Relaxed structures: amorphous Zr33Hf27Y21Ti19 oxide

A learned potential made each cell by melting and quenching, and DFT then relaxed it at 0 K.

A cell of the glass, with its volume free (Hf9O66Ti7Y8Zr11), relaxed in r2SCAN+rVV10:
101
Lattice="10.8712 0 0 0 10.8712 0 0 0 10.8712" pbc="T T T"
O 1.482 5.878 0.149
O 10.732 10.578 0.224
Hf 9.091 9.318 0.432
Zr 7.352 6.227 0.514
Y 3.163 4.563 0.79
Y 0.523 1.707 0.893
O 5.551 7.221 0.89
Zr 8.089 2.076 0.954
O 3.939 2.391 1.009
O 9.184 7.098 1.08
O 8.535 4.351 1.297
O 5.378 4.557 1.429
Y 10.644 5.391 1.415
O 6.272 1.16 1.475
Zr 5.774 9.254 1.64
Zr 1.233 9.323 1.687
O 9.504 1.265 2.034
O 1.308 3.621 1.951
O 7.697 9 2.068
O 10.132 9.343 2.27
O 1.264 0.308 2.462
Hf 5.331 2.728 2.538
O 4.488 10.59 2.531
O 7.288 6.259 2.647
O 0.484 7.197 2.577
O 7.414 2.736 2.831
O 3.249 5.864 2.779
Hf 5.227 6.191 2.973
O 2.603 8.585 2.959
Ti 7.891 4.488 3.158
Zr 9.048 7.664 3.182
O 5.216 8.169 3.289
O 9.542 5.539 3.448
Zr 10.242 0.284 3.842
O 5.944 4.365 3.81
O 3.791 2.876 3.873
Hf 1.721 3.045 3.997
Hf 1.879 6.881 3.961
Hf 4.034 9.618 4.145
O 0.054 2.119 4.195
O 1.525 4.913 4.625
O 9.332 9.193 4.59
O 8.468 3.968 4.917
O 5.218 6.292 5.147
O 7.959 6.949 5.064
O 8.625 0.84 5.184
O 10.835 6.911 5.162
O 5.74 9.929 5.222
O 0.654 10.364 5.22
O 6.125 2.1 5.328
Ti 9.415 5.607 5.486
O 2.404 8.26 5.482
O 3.345 0.036 5.55
Zr 4.732 3.928 5.551
Ti 7.855 2.384 5.707
Y 7.663 9.502 6.015
O 2.097 2.854 6.101
Zr 0.037 8.718 6.051
Ti 6.557 6.345 6.396
O 10.49 4.481 6.465
O 6.419 4.474 6.572
O 3.354 5.081 6.563
Ti 1.457 4.535 6.676
Y 5.139 0.602 6.805
Ti 2.649 9.712 6.802
O 4.496 2.768 7.227
O 8.529 5.808 7.19
O 9.348 8.573 7.239
O 6.866 7.898 7.482
O 8.138 2.657 7.586
O 1.911 0.348 7.67
O 4.171 9.448 7.662
O 7.059 10.868 7.7
O 1.603 6.077 7.884
O 1.18 8.836 7.857
O 5.291 6.11 8.104
Zr 2.566 2.163 8.206
O 9.999 0.256 8.349
O 1.098 3.583 8.35
Ti 3.501 5.741 8.362
Y 9.719 4.087 8.568
Hf 8.714 7.314 8.639
Y 6.014 3.898 8.681
Hf 8.295 1.004 8.89
O 4.221 1.088 8.919
Y 5.287 8.244 9.154
Hf 0.731 10.419 9.248
O 10.172 6.038 9.402
O 3.315 7.21 9.413
O 3.771 4.256 9.457
Zr 1.117 7.223 9.548
O 7.534 5.258 9.643
O 10.165 8.522 9.714
O 1.654 1.329 9.956
O 6.621 2.167 9.973
O 9.447 2.481 10.221
O 7.538 8.029 10.167
O 1.743 8.957 10.627
O 8.064 0.056 10.687
Zr 4.957 1.051 10.72
O 5.13 9.879 10.682

A cell of the glass, with its volume free (Hf10O65Ti6Y6Zr12), relaxed in r2SCAN+rVV10:
99
Lattice="10.8622 0 0 0 10.8622 0 0 0 10.8622" pbc="T T T"
O 9.869 5.532 0.112
O 6.138 9.423 0.085
O 3.278 8.38 0.317
O 9.021 2.694 0.441
O 7.32 4.988 0.364
Zr 5.131 7.525 0.439
O 1.626 5.149 0.577
O 6.483 1.656 0.853
Hf 7.984 9.353 0.988
O 1.56 10.487 0.963
O 9.416 0.045 1.138
Hf 10.787 3.812 1.205
O 4.841 5.697 1.249
Hf 6.142 3.673 1.263
O 1.894 2.708 1.427
Zr 8.411 6.343 1.487
O 6.847 7.66 1.638
Zr 3.1 4.456 1.69
O 4.327 10.792 1.657
Ti 0.018 9.723 1.809
O 9.477 8.3 2.106
Zr 8.285 1.484 2.198
Hf 2.943 9.305 2.154
O 1.201 8.38 2.531
O 10.281 2.371 2.596
O 7.192 10.449 2.626
O 7.578 3.291 2.685
O 9.81 5.222 2.663
O 4.53 8.14 2.718
O 4.95 3.943 2.911
O 3.024 5.724 3.147
O 7.186 5.771 3.274
O 0.037 10.62 3.322
Zr 5.018 6.247 3.375
Zr 5.331 10.677 3.517
O 5.383 1.605 4.109
Hf 8.481 4.408 4.127
Y 10.689 7.539 4.086
O 3.281 10.076 4.08
O 8.586 1.165 4.16
Hf 10.616 1.44 4.484
Hf 4.97 3.421 4.916
O 8.913 8.635 4.878
O 10.186 3.407 4.983
O 3.013 3.187 5.056
O 4.912 5.51 5.248
O 9.269 5.957 5.308
O 7.029 3.681 5.449
O 6.05 10.123 5.389
Hf 8.107 10.438 5.384
O 1.479 0.913 5.533
O 0.929 8.933 5.457
Ti 2.371 10.052 5.681
O 0.965 6.33 5.955
O 9.87 0.391 6.095
Zr 10.688 4.689 6.509
Zr 8.435 7.406 6.533
O 3.166 8.179 6.527
O 7.282 1.176 6.658
Zr 2.651 2.212 6.696
O 3.508 0.248 6.762
O 6.508 7.453 6.806
O 4.804 2.549 6.878
Ti 1.419 7.78 7.034
Zr 5.453 0.401 7.195
Ti 7.421 2.948 7.152
O 1.203 3.483 7.237
O 8.873 3.999 7.219
Y 4.611 6.62 7.241
O 8.16 9.456 7.229
O 10.315 8.015 7.59
O 1.485 9.684 7.879
Y 10.164 10.24 7.924
O 3.827 4.804 8.27
O 6.528 3.909 8.521
O 10.69 5.319 8.507
O 8.419 6.576 8.46
O 5.386 9.984 8.66
O 8.651 2.063 8.758
O 1.722 7.22 8.865
Y 7.015 8.536 8.916
O 2.821 2.516 9.032
Ti 4.743 3.333 8.978
O 5.493 1.571 9.055
Y 1.779 4.644 9.214
O 5.332 7.145 9.396
Y 8.661 4.308 9.467
Zr 10.179 7.082 9.506
O 0.193 0.597 9.65
Zr 1.942 9.235 9.823
O 8.378 10.41 9.829
O 3.186 0.122 10.01
Ti 9.291 1.172 10.137
O 0.403 3.105 10.21
O 0.111 8.774 10.442
Hf 5.141 0.27 10.548
Hf 1.777 1.568 10.565
O 8.479 7.779 10.61
O 4.487 3.473 10.858

A cell of the glass, with its volume free (Hf9O66Ti7Y8Zr11), relaxed in r2SCAN+rVV10:
101
Lattice="10.7441 0 0 0 10.7441 0 0 0 10.7441" pbc="T T T"
O 10.409 2.549 0.135
Y 1.696 3.815 0.162
Zr 1.41 9.187 0.252
O 3.415 9.425 0.306
O 10.288 10.251 0.406
Y 5.627 8.905 0.531
O 5.478 1.192 0.626
O 7.696 5.576 0.645
Ti 7.327 1.164 0.719
O 3.354 2.532 0.92
Zr 8.885 3.921 0.94
O 10.606 5.137 0.951
O 5.491 4.147 1.422
Zr 3.544 0.476 1.49
O 0.212 8.112 1.622
Hf 9.059 8.986 1.673
O 7.38 10.273 1.746
O 2.436 5.303 1.818
Ti 0.985 6.32 1.863
O 5.665 7.273 1.941
O 8.409 2.078 1.953
O 1.739 10.435 2.159
Y 10.675 1.297 2.363
Hf 6.47 5.577 2.48
O 4.765 9.871 2.45
O 1.25 3.071 2.598
O 8.522 7.351 2.66
Y 3.766 3.686 2.861
O 8.406 4.568 2.905
O 9.906 10.077 3.17
O 4.138 1.448 3.285
O 2.059 7.652 3.35
Y 4.357 7.978 3.592
O 4.652 5.609 3.72
O 0.318 5.754 3.693
Y 6.251 0.125 3.951
O 6.01 3.542 4.023
Zr 0.968 9.523 4.107
O 9.916 2.478 4.177
Hf 9.031 6.319 4.255
Hf 0.689 3.758 4.439
O 1.148 0.846 4.461
Zr 7.933 3.189 4.575
O 7.046 6.032 4.556
O 6.209 8.816 4.595
O 2.725 3.306 4.879
Zr 3.144 1.079 5.01
O 7.843 1.276 5.014
Ti 1.921 6.618 4.983
O 2.906 9.75 4.968
O 9.419 4.654 5.517
Hf 5.526 4.995 5.542
O 3.573 7.025 5.537
O 8.893 7.714 5.666
O 5.055 0.534 5.831
O 10.539 9.852 5.8
O 1.055 7.891 5.868
O 1.39 5.175 6.024
Y 9.998 1.123 6.11
O 0.52 2.984 6.437
O 7.015 3.747 6.415
Hf 6.826 8.123 6.354
O 2.912 1.717 6.869
O 4.185 4.536 7.015
O 6.087 6.342 7.026
Y 2.983 8.756 7.018
Hf 2.423 3.624 7.146
O 7.254 10.083 7.145
Hf 10.109 8.466 7.197
O 5.11 8.816 7.152
Zr 10.161 4.503 7.46
Ti 5.502 0.005 7.589
O 10.448 6.54 7.888
O 0.774 0.891 7.964
O 9.222 2.39 7.972
O 2.871 6.831 8.134
O 8.155 7.892 8.118
Hf 7.328 3.079 8.313
O 9.558 10.103 8.285
O 3.669 10.452 8.297
O 5.809 1.783 8.444
Zr 4.608 5.895 8.645
Ti 2.464 1.002 8.651
O 1.137 4.621 8.688
O 1.038 8.602 8.715
O 8.653 4.794 8.821
Ti 1.281 6.685 8.954
Ti 7.845 9.625 9.036
O 2.877 2.722 9.089
O 6.126 4.568 9.133
O 6.119 9.979 9.392
Zr 10.299 0.909 9.584
Zr 7.56 6.427 9.584
O 5.71 7.163 9.753
O 8.249 0.55 10
O 3.727 4.812 10.066
O 1.675 0.539 10.321
O 7.368 2.906 10.511
Zr 5.021 3.199 10.468
O 8.04 8.368 10.595
O 1.595 6.99 10.7

A cell of the glass, with its volume free (Hf9O66Ti6Y8Zr12), relaxed in r2SCAN+rVV10:
101
Lattice="10.7649 0 0 0 10.7649 0 0 0 10.7649" pbc="T T T"
O 5.949 4.579 0.146
O 7.92 7.748 0.191
O 3.127 6.799 0.275
O 9.982 9.967 0.263
O 0.112 1.735 0.387
O 3.532 3.153 0.356
O 8.963 5.221 0.371
Y 5.488 10.233 0.352
O 1.835 9.395 0.495
O 5.598 1.748 0.81
O 8.041 2.781 1.241
O 7.611 0.118 1.279
Ti 2.706 8.16 1.485
Hf 8.75 8.933 1.494
Zr 7.378 4.752 1.568
Y 10.754 5.36 1.727
O 4.358 8.941 1.774
Y 0.749 0.326 1.929
Ti 6.968 1.63 2.149
Zr 4.141 2.704 2.181
O 9.618 7.297 2.406
O 1.57 6.875 2.542
O 2.567 1.567 2.789
O 6.035 3.655 2.804
O 7.159 9.04 2.904
O 9.909 9.881 3.009
O 9.007 4.481 3.145
O 1.827 9.367 3.121
O 5.356 1.239 3.2
O 1.171 4.2 3.243
O 6.975 6.058 3.238
O 10.71 1.89 3.331
O 4.217 6.693 3.402
Zr 5.302 8.397 3.586
O 8.047 1.271 3.675
O 3.577 4.023 3.704
Hf 0.255 8.112 3.681
Hf 2.23 5.677 4.211
Zr 9.218 2.767 4.337
Zr 5.386 5.07 4.305
Zr 1.616 2.513 4.389
O 4.224 9.924 4.434
Hf 8.222 10.102 4.354
Hf 8.705 6.122 4.594
O 0.015 6.215 4.559
O 9.233 8.286 4.833
Ti 2.472 9.734 5.014
Zr 5.133 1.225 5.237
O 6.389 7.841 5.187
O 1.856 7.887 5.176
O 1.211 0.236 5.277
O 6.657 10.629 5.447
O 5.451 3.253 5.578
O 9.023 4.373 5.69
O 3.792 5.76 5.659
O 10.672 2.426 5.758
O 1.672 4.322 5.816
O 3.202 1.743 5.92
O 6.713 5.412 5.921
O 9.174 10.545 6.103
O 7.863 2.127 6.3
O 8.744 6.719 6.652
Ti 6.663 7.117 6.825
O 3.165 9.625 6.8
Y 3.663 3.913 6.902
Hf 9.407 8.612 6.908
Zr 10.659 4.3 7.017
Y 2.963 7.415 7.106
Zr 0.148 0.803 7.172
O 5.364 0.846 7.297
Zr 7.283 3.765 7.273
O 7.415 8.962 7.416
Hf 7.406 0.448 7.467
O 0.365 9.411 7.466
O 5.057 7.231 7.602
Hf 3.445 0.516 7.98
O 0.542 2.777 8.102
O 0.317 5.877 8.239
O 5.484 4.222 8.281
O 8.914 4.362 8.326
O 9.329 0.694 8.379
O 3.427 2.525 8.564
O 3.035 5.522 8.56
O 7.235 6.573 8.749
O 1.528 0.403 8.768
O 7.056 2.183 8.874
O 9.399 8.24 8.916
O 2.034 7.959 8.956
Zr 9.275 6.161 9.386
Ti 7.24 8.483 9.375
O 7.208 10.348 9.526
Y 5.014 6.167 9.631
Hf 0.523 9.093 9.577
O 4.321 0.5 9.729
Zr 5.168 2.713 9.749
Ti 1.739 6.196 9.789
Y 1.629 2.674 10.006
O 5.555 8.329 10.003
Y 8.858 1.258 10.422
O 0.188 7.141 10.566
O 1.115 4.697 10.692

A cell of the glass, with its volume free (Hf10O65Ti7Y6Zr11), relaxed in r2SCAN+rVV10:
99
Lattice="10.6273 0 0 0 10.6273 0 0 0 10.6273" pbc="T T T"
Hf 4.374 5.999 0.211
O 7.656 7.918 0.364
Zr 3.789 0.556 0.841
Zr 1.138 2.568 0.846
Ti 1.179 6.936 0.785
O 8.365 2.155 0.985
O 8.632 4.818 0.967
Ti 9.169 8.692 1.109
O 5.29 9.78 1.055
O 1.667 0.401 1.209
O 5.778 4.54 1.168
O 0.478 8.813 1.17
O 5.495 7.166 1.43
O 5.453 2.005 1.468
O 3.029 2.513 1.454
Zr 6.967 0.622 1.838
Hf 7.345 6.253 1.8
O 3.509 5.212 1.963
O 0.798 5.771 1.978
O 2.506 7.779 2.1
O 8.811 10.171 2.052
O 0.11 2.703 2.51
O 9.059 7.359 2.473
Hf 8.712 3.395 2.691
Zr 4.418 3.565 2.652
Hf 1.594 9.493 2.815
O 3.636 10.118 2.844
Zr 5.179 8.557 2.912
O 7.431 4.862 3.343
O 6.517 9.979 3.33
O 7.669 1.85 3.378
Y 2.221 5.997 3.641
O 6.723 7.302 3.558
O 1.792 0.601 3.984
O 4.553 1.848 4.02
O 2.538 3.683 4.098
O 10.579 9.364 4.055
O 4.255 6.971 4.36
Y 8.685 0.203 4.482
Ti 3.685 0.443 4.534
O 5.068 4.281 4.543
Zr 9.458 7.57 4.537
Zr 0.894 2.501 4.555
O 9.564 3.388 4.621
O 0.32 6.227 4.812
O 2.311 8.625 4.788
Hf 6.335 5.859 4.937
O 4.771 9.581 5.315
O 8.179 8.951 5.418
O 8.297 6.272 5.558
O 10.55 0.936 5.744
Ti 3.981 3.2 5.768
O 7.093 0.648 5.943
Ti 3.781 7.944 5.907
O 2.86 1.453 5.961
Hf 1.06 9.799 6.033
O 0.821 3.352 6.381
Y 9.942 4.981 6.395
O 5.735 7.313 6.448
O 10.501 8.365 6.518
Zr 6.552 9.455 6.527
O 3.243 4.391 6.811
O 6.658 4.77 6.774
O 5.047 2.358 6.99
Y 7.24 2.53 7.021
O 2.942 9.329 7.164
O 3.144 6.911 7.336
Hf 0.183 1.945 7.696
O 8.899 1.065 7.851
Ti 6.818 6.259 7.904
O 1.041 0.097 7.969
Y 3.59 0.819 8.023
O 0.542 5.614 8.17
O 7.371 8.258 8.211
O 5.508 10.063 8.205
O 9.496 3.475 8.279
O 8.62 5.97 8.286
Y 9.667 7.934 8.477
O 2.004 2.559 8.634
Hf 2.246 4.58 8.568
Ti 2.904 8.124 8.708
O 7.107 2.619 9.187
O 1.164 8.351 9.172
O 6.12 5.806 9.461
O 4.014 4.298 9.681
O 4.474 7.838 9.689
Hf 8.586 1.229 9.8
Zr 9.679 4.941 9.782
Zr 6.175 8.984 9.835
O 3.005 10.056 9.848
O 4.452 1.575 9.859
O 9.502 9.713 9.938
O 0.026 1.499 10.026
O 2.472 6.346 10.077
Zr 0.904 10.184 10.051
Hf 5.575 3.156 10.269
O 7.122 0.082 10.422
O 0.843 4.187 10.37
O 10.118 6.869 10.454

A cell of the glass, with its volume free (Hf9O66Ti6Y8Zr12), relaxed in r2SCAN+rVV10:
101
Lattice="10.73 0 0 0 10.73 0 0 0 10.73" pbc="T T T"
Zr 3.546 1.024 0.241
O 5.043 6.219 0.189
O 8.332 5.225 0.468
O 10.516 2.944 0.574
O 1.012 0.231 0.673
O 6.41 3.737 0.751
O 3.555 3.057 0.897
Ti 3.56 4.827 0.909
Hf 4.534 8.187 0.89
Y 7.474 10.681 0.859
Zr 9.625 7.016 0.96
O 0.658 8.227 1.135
O 3.23 9.768 1.079
Hf 8.416 3.108 1.236
Zr 6.621 5.697 1.593
O 8.973 8.954 1.694
O 2.144 5.119 1.949
O 4.39 0.905 2.081
O 9.417 0.959 2.145
Hf 10.596 10.071 2.143
O 7.172 1.804 2.187
Zr 0.635 3.674 2.228
O 10.556 5.648 2.26
O 4.696 5.144 2.386
O 5.91 7.541 2.386
O 8.248 6.784 2.53
O 3.415 7.736 2.532
Y 5.259 2.81 2.653
O 9.456 3.58 3.039
Y 1.434 7.031 3.004
O 7.056 10.038 3.051
O 1.721 2.547 3.435
O 7.069 4.749 3.369
Ti 8.1 8.58 3.487
O 1.263 9.475 3.497
Y 3.436 10.153 3.457
Hf 8.046 0.975 3.905
Zr 9.19 5.519 3.974
Zr 4.695 6.824 3.973
O 10.176 7.483 4.072
O 9.408 9.963 4.066
O 6.502 2.241 4.541
O 4.501 3.83 4.556
O 4.556 8.67 4.729
O 3.938 1.133 4.792
O 2.781 6.632 4.827
O 0.394 4.965 4.969
Zr 2.784 2.798 5.137
O 7.677 7.798 5.08
Zr 0.161 9.042 5.345
Zr 6.402 4.259 5.369
O 7.139 0.072 5.628
O 9.084 1.661 5.589
O 8.43 4.725 5.679
O 5.691 6.193 5.782
O 1.919 9.897 5.962
Ti 1.59 5.785 6.11
Hf 5.497 1.317 6.183
O 2.866 4.457 6.353
O 0.878 7.488 6.403
Y 3.379 8.359 6.539
O 1.309 2.388 6.591
Y 9.969 3.384 6.784
O 9.684 9.794 6.825
Ti 8.44 0.492 6.922
O 6.287 3.105 6.945
Hf 7.044 7.433 7.003
O 4.514 10.385 7.054
O 3.811 2.186 7.203
Y 2.239 0.589 7.599
O 8.932 6.941 7.681
O 0.83 4.856 7.817
O 2.866 6.519 7.762
O 5.17 7.997 7.936
O 6.791 0.909 7.987
O 7.471 9.195 7.995
O 9.602 1.566 8.088
Hf 2.735 3.615 8.239
O 8.611 4.091 8.558
O 6.679 6.014 8.584
Zr 9.565 8.88 8.735
Zr 5.608 10.075 8.731
O 4.602 4.227 8.847
Hf 4.528 6.264 8.932
O 0.635 10.357 8.917
Ti 8.509 5.766 9.127
Ti 1.212 6.133 9.134
O 0.674 7.928 9.129
Y 6.528 2.929 9.155
O 3.306 10.307 9.345
O 1.983 2.093 9.392
O 2.559 5.104 9.937
Zr 10.365 1.267 9.955
O 5.339 1.128 10.073
O 10.469 5.779 10.071
O 8.597 7.608 10.093
O 3.214 7.691 10.131
O 9.193 10.268 10.171
Hf 1.78 9.24 10.298
O 8.267 1.88 10.422
O 5.935 9.279 10.666
